Relaxed structures: In0.0625Al0.875Ga0.0625Sb/InAs on InAs0.9375Sb0.0625(001)

Each layer is strained to the substrate's lattice, and an alloy is one quasirandom cell.

A superlattice of the two layers (Al21As24Ga2In25Sb24), relaxed in r2SCAN:
96
Lattice="8.6465 0 0 0 8.6465 0 0 0 36.9213" pbc="T T T"
Al 0.002 4.326 0.792
Al 4.322 4.326 0.758
Al 0.002 8.643 0.801
Al 4.321 8.643 0.793
Sb 6.482 0 2.345
Sb 2.181 4.324 2.32
Sb 6.467 4.323 2.313
Sb 2.165 8.638 2.354
Al 2.181 2.172 3.884
Al 6.465 2.175 3.879
Ga 2.184 6.465 3.875
Al 6.467 6.471 3.876
Sb -0.001 2.247 5.388
Sb 0.009 6.402 5.379
Sb 4.324 2.162 5.469
Sb 4.318 6.483 5.459
Al 0.004 4.326 7.023
Al 4.321 4.325 7.025
In 0.002 8.644 7.025
Al 4.32 8.644 7.025
Sb 2.162 4.324 8.589
Sb 6.485 4.326 8.585
Sb 2.246 0.001 8.67
Sb 6.399 8.645 8.665
Al 2.175 2.182 10.177
Al 6.471 2.181 10.176
Al 2.175 6.466 10.177
Al 6.471 6.466 10.176
Sb 0.001 2.165 11.718
Sb 4.322 2.181 11.749
Sb 0 6.482 11.715
Sb 4.323 6.467 11.745
Al 0.001 4.326 13.281
Al 4.323 4.326 13.313
Al 0.001 8.644 13.274
Al 4.322 8.644 13.281
Sb 6.487 0.001 14.831
Sb 6.493 4.323 14.845
Sb 2.16 8.641 14.837
Sb 2.154 4.325 14.85
Al 2.159 2.157 16.4
Al 6.487 2.159 16.396
Ga 2.161 6.485 16.39
Al 6.489 6.488 16.391
Sb -0.001 2.161 17.932
Sb 4.323 2.16 17.926
Sb 0.009 6.487 17.921
Sb 4.317 6.486 17.916
In 0.002 4.328 19.683
In 4.32 4.327 19.678
In 0.003 8.644 19.681
In 4.32 8.643 19.682
As 2.161 0 21.205
As 2.162 4.324 21.204
As 6.483 4.326 21.2
As 6.485 8.644 21.2
In 2.161 2.162 22.726
In 6.485 2.161 22.722
In 2.161 6.485 22.727
In 6.485 6.485 22.726
As 4.324 2.162 24.243
As 8.645 2.162 24.244
As -0.001 6.485 24.245
As 4.323 6.485 24.245
In -0.001 0.001 25.766
In 4.323 0.001 25.765
In -0.001 4.323 25.765
In 4.323 4.323 25.764
As 2.162 0 27.285
As 6.484 0 27.285
As 2.162 4.323 27.284
As 6.484 4.324 27.284
In 2.162 2.162 28.804
In 6.484 2.162 28.804
In 2.162 6.485 28.804
In 6.484 6.485 28.804
As 0 2.163 30.321
As 4.323 2.163 30.324
As -0.001 6.484 30.321
As 4.323 6.484 30.324
In -0.001 0.001 31.836
In 4.324 0.001 31.841
In -0.001 4.323 31.841
In 4.324 4.323 31.844
As 2.159 0 33.355
As 6.488 0.001 33.357
As 2.16 4.323 33.362
As 6.486 4.322 33.364
In 2.159 2.158 34.875
In 6.488 2.158 34.881
In 2.158 6.488 34.874
In 6.488 6.488 34.875
As 0.004 2.159 36.427
As 4.32 2.153 36.412
As 0.001 6.487 36.422
As 4.323 6.493 36.407
